Relaxed crystal structures

GeSb4S7 (P-3m1), relaxed in HSE06+D3:
{"group": "P-3m1", "cell": {"a": 3.826, "c": 21.123}, "sites": [["Ge", "1a", 0, 0, 0], ["Sb", "2d", "1/3", "2/3", 0.1568], ["Sb", "2d", "1/3", "2/3", 0.4154], ["S", "1b", 0, 0, 0.5], ["S", "2c", 0, 0, 0.2237], ["S", "2d", "1/3", "2/3", 0.6521], ["S", "2d", "1/3", "2/3", 0.9288]]}

InSb2S4I (C2/m), relaxed in HSE06+D3:
{"group": "C2/m", "cell": {"a": 12.395, "b": 3.819, "c": 8.662, "beta": 113.69}, "sites": [["In", "2a", 0, 0, 0], ["Sb", "4i", 0.2189, 0, 0.7509], ["S", "4i", 0.1626, 0, 0.3054], ["S", "4i", 0.3747, 0, 0.0545], ["I", "2d", 0, 0.5, 0.5]]}

InSb2S4I (C2/m), relaxed in HSE06+D3:
{"group": "C2/m", "cell": {"a": 20.363, "b": 3.85, "c": 11.736, "beta": 121.05}, "sites": [["In", "4i", 0.1631, 0, 0.424], ["Sb", "4i", 0.2113, 0, 0.1039], ["Sb", "4i", 0.4531, 0, 0.2095], ["S", "4i", 0.1781, 0, 0.8704], ["S", "4i", 0.3914, 0, 0.9654], ["S", "4i", 0.0333, 0, 0.2], ["S", "4i", 0.7131, 0, 0.348], ["I", "4i", 0.6029, 0, 0.5413]]}

GeSb4Te6S (P-3m1), relaxed in HSE06+D3:
{"group": "P-3m1", "cell": {"a": 4.149, "c": 22.78}, "sites": [["Ge", "1a", 0, 0, 0], ["Sb", "2d", "1/3", "2/3", 0.1606], ["Sb", "2d", "1/3", "2/3", 0.4302], ["Te", "2c", 0, 0, 0.2355], ["Te", "2d", "1/3", "2/3", 0.6449], ["Te", "2d", "1/3", "2/3", 0.9269], ["S", "1b", 0, 0, 0.5]]}

GeSb4Se7 (P-3m1), relaxed in HSE06+D3:
{"group": "P-3m1", "cell": {"a": 3.96, "c": 21.832}, "sites": [["Ge", "1a", 0, 0, 0], ["Sb", "2d", "1/3", "2/3", 0.1574], ["Sb", "2d", "1/3", "2/3", 0.4152], ["Se", "1b", 0, 0, 0.5], ["Se", "2c", 0, 0, 0.2276], ["Se", "2d", "1/3", "2/3", 0.6555], ["Se", "2d", "1/3", "2/3", 0.9284]]}
